Relaxed structures from a DFT study of the etch step (*C)3Si(OH) + H2O(g) → (*C)2Si(OH)2 + *CH (H2O breaking the Si-C back bond) on 4H-SiC(0001), with one OH on each top Si atom

They can include metastable forms, forms that only their symmetry keeps from distorting, and reference structures, such as a clean host or a free molecule. Many lattices were held, and may come from another functional. Learned potentials proposed many of the starting structures, and made any amorphous part.

A slab (48 C, 26 H, 13 O and 48 Si atoms), relaxed in r2SCAN+rVV10 with the first 36 atoms held:
135
Lattice="10.6518 0 0 -5.3259 9.2248 0 0 0 27.5" pbc="T T F"
H 0 0 6
H 5.326 0 6
H 2.663 1.538 6
H 7.989 1.538 6
H 0 3.075 6
H 5.326 3.075 6
H -2.663 4.613 6
H 2.663 4.613 6
H 0 6.15 6
H 5.326 6.15 6
H -2.663 7.688 6
H 2.663 7.688 6
C 0 0 7.098
C 5.326 0 7.098
C 2.663 1.537 7.098
C 7.989 1.537 7.098
C 0 3.075 7.098
C 5.326 3.075 7.098
C -2.663 4.612 7.098
C 2.663 4.612 7.098
C 0 6.15 7.098
C 5.326 6.15 7.098
C -2.663 7.687 7.098
C 2.663 7.687 7.098
Si 3.551 0 7.729
Si 8.877 0 7.729
Si 0.888 1.537 7.729
Si 6.214 1.537 7.729
Si -1.775 3.075 7.729
Si 3.551 3.075 7.729
Si 0.888 4.612 7.729
Si 6.213 4.612 7.729
Si -1.775 6.15 7.729
Si 3.551 6.15 7.729
Si -4.438 7.687 7.729
Si 0.888 7.687 7.729
C 0.881 1.548 9.617
C 6.212 1.534 9.608
C 3.545 3.074 9.599
C 8.873 3.079 9.62
C 0.887 4.619 9.619
C 6.218 4.613 9.621
C -1.778 6.146 9.629
C 3.563 6.148 9.617
C -4.433 7.691 9.621
C 0.887 7.684 9.618
C -1.78 9.221 9.62
C 3.554 9.22 9.598
Si -0.003 0.007 10.237
Si 2.658 1.542 10.233
Si 7.993 1.526 10.222
Si 5.315 3.074 10.222
Si 2.668 4.612 10.234
Si 2.67 7.686 10.231
Si -0.003 9.222 10.242
Si -0.008 3.091 10.257
Si -2.663 4.612 10.274
Si -0.005 6.149 10.262
Si 5.343 6.152 10.258
Si -2.663 7.681 10.267
C -0.005 0.014 12.113
C 5.323 0.001 12.123
C 2.654 1.548 12.106
C 7.995 1.509 12.084
C 5.301 3.07 12.085
C 2.673 4.612 12.107
C 2.677 7.683 12.101
C -0.013 3.104 12.152
C 7.979 4.59 12.188
C -0.007 6.152 12.157
C 5.356 6.155 12.154
C -2.662 7.678 12.169
Si 1.766 0.019 12.736
Si 4.424 1.538 12.74
Si 7.066 3.006 12.695
Si 4.45 4.619 12.746
Si 1.795 6.151 12.729
Si 1.78 9.208 12.738
Si -0.894 1.556 12.752
Si 1.77 3.09 12.751
Si -0.881 7.698 12.792
Si 4.452 7.694 12.751
Si -0.908 4.633 12.854
Si -3.525 6.129 12.861
C 6.993 2.868 14.537
C 1.757 0.08 14.601
C 4.411 1.539 14.63
C -0.893 1.59 14.644
C 1.776 3.12 14.634
C 4.478 4.635 14.631
C 1.859 6.167 14.589
C 4.483 7.717 14.633
C 1.789 9.186 14.62
H 7.516 3.795 14.701
C -0.866 7.721 14.71
C -0.844 4.701 14.797
C -3.49 6.194 14.824
Si 0.005 0.051 15.224
Si 2.655 1.597 15.241
Si 5.294 3.066 15.22
Si 2.711 4.635 15.227
Si 2.726 7.686 15.228
Si 5.354 0.039 15.254
Si 8 1.475 15.259
Si 0.015 3.115 15.294
Si 0.154 6.219 15.283
Si 5.356 6.179 15.314
Si -2.668 7.842 15.272
Si -2.329 5.105 15.92
O 7.986 3.788 16.818
O 0.122 0.054 16.876
O 5.484 0.126 16.903
O 8.127 1.225 16.89
O 2.752 1.674 16.883
O 0.16 3.051 16.945
O 5.413 3.128 16.873
O 2.835 4.618 16.875
O 0.577 6.24 16.9
O 2.839 7.618 16.878
O -2.732 8.19 16.908
O 5.359 6.191 16.954
H 7.074 3.572 17.102
O -1.835 6.007 17.207
H -3.56 8.629 17.192
H 9.926 0.226 17.318
H 4.718 0.525 17.342
H 7.349 0.774 17.259
H 1.972 2.072 17.3
H 4.678 3.598 17.3
H 2.002 4.862 17.31
H 4.52 6.501 17.331
H 2.015 7.246 17.251
H -0.698 3.01 17.398
H -0.257 6.188 17.422
H -2.275 6.889 17.387

A slab (48 C, 26 H, 13 O and 48 Si atoms), relaxed in r2SCAN+rVV10 with the first 36 atoms held:
135
Lattice="10.6518 0 0 -5.3259 9.2248 0 0 0 27.5" pbc="T T F"
H 0 0 6
H 5.326 0 6
H 2.663 1.538 6
H 7.989 1.538 6
H 0 3.075 6
H 5.326 3.075 6
H -2.663 4.613 6
H 2.663 4.613 6
H 0 6.15 6
H 5.326 6.15 6
H -2.663 7.688 6
H 2.663 7.688 6
C 0 0 7.098
C 5.326 0 7.098
C 2.663 1.537 7.098
C 7.989 1.537 7.098
C 0 3.075 7.098
C 5.326 3.075 7.098
C -2.663 4.612 7.098
C 2.663 4.612 7.098
C 0 6.15 7.098
C 5.326 6.15 7.098
C -2.663 7.687 7.098
C 2.663 7.687 7.098
Si 3.551 0 7.729
Si 8.876 0 7.729
Si 0.888 1.537 7.729
Si 6.214 1.537 7.729
Si -1.775 3.075 7.729
Si 3.551 3.075 7.729
Si 0.888 4.612 7.729
Si 6.214 4.612 7.729
Si -1.775 6.15 7.729
Si 3.551 6.15 7.729
Si -4.438 7.687 7.729
Si 0.888 7.687 7.729
C 3.554 0.005 9.599
C 8.872 0.004 9.621
C 0.887 1.542 9.618
C 6.219 1.534 9.622
C -1.778 3.079 9.629
C 3.564 3.077 9.617
C 0.887 4.606 9.619
C 6.219 4.613 9.621
C -1.778 6.146 9.621
C 3.545 6.151 9.599
C -4.44 7.691 9.608
C 0.881 7.677 9.618
Si -0.002 0.003 10.242
Si 2.67 1.54 10.231
Si 2.668 4.613 10.234
Si 5.316 6.152 10.222
Si -2.658 7.698 10.222
Si 2.659 7.683 10.233
Si -0.003 9.219 10.236
Si 7.989 1.544 10.266
Si -0.005 3.076 10.262
Si 5.343 3.073 10.258
Si -2.663 4.614 10.275
Si -0.007 6.134 10.257
C 10.651 0 12.123
C 2.678 1.542 12.101
C 2.674 4.614 12.107
C 5.301 6.156 12.085
C -2.656 7.716 12.085
C 2.654 7.677 12.107
C -0.006 9.211 12.112
C 7.99 1.547 12.168
C -0.006 3.074 12.157
C 5.357 3.071 12.155
C -2.673 4.636 12.188
C -0.013 6.121 12.152
Si 1.781 0.017 12.739
Si 1.796 3.074 12.729
Si 4.451 4.607 12.747
Si -3.586 6.22 12.695
Si 4.425 7.688 12.74
Si 1.766 9.206 12.735
Si -0.88 1.527 12.792
Si 4.453 1.531 12.751
Si 1.77 6.135 12.751
Si -0.894 7.669 12.753
Si 7.127 3.096 12.86
Si -0.907 4.592 12.853
C -3.658 6.359 14.536
C 1.789 0.041 14.62
C 4.483 1.509 14.633
C 1.86 3.06 14.589
C 4.479 4.591 14.631
C 1.776 6.107 14.634
C -0.892 7.636 14.645
C 4.412 7.686 14.631
C 1.758 9.147 14.601
C -0.866 1.505 14.709
H -3.134 5.431 14.699
C 7.162 3.034 14.824
C -0.843 4.524 14.795
Si 2.727 1.541 15.228
Si 2.711 4.592 15.228
Si 5.296 6.16 15.22
Si 2.656 7.63 15.24
Si 0.006 9.175 15.224
Si 7.984 1.385 15.271
Si 0.155 3.007 15.281
Si 5.356 3.047 15.314
Si 0.016 6.11 15.294
Si -2.652 7.751 15.26
Si -5.297 9.188 15.254
Si -2.328 4.122 15.918
O -2.656 5.446 16.812
O 7.923 1.035 16.907
O 2.838 1.61 16.878
O 0.574 2.986 16.899
O 2.834 4.607 16.875
O 5.418 6.097 16.873
O 0.161 6.174 16.945
O 2.752 7.552 16.883
O -2.528 8.006 16.891
O -5.168 9.102 16.903
O 0.125 9.172 16.876
O 5.357 3.035 16.954
H 7.086 5.662 17.103
H 7.096 0.596 17.191
H 2.014 1.982 17.25
O -1.841 3.224 17.212
H 4.517 2.725 17.329
H 2.001 4.364 17.309
H 4.684 5.627 17.301
H 1.972 7.152 17.299
H -3.306 8.461 17.255
H 4.716 8.71 17.344
H -0.723 9.005 17.319
H 8.376 2.341 17.388
H -0.261 3.041 17.42
H -0.698 6.212 17.396
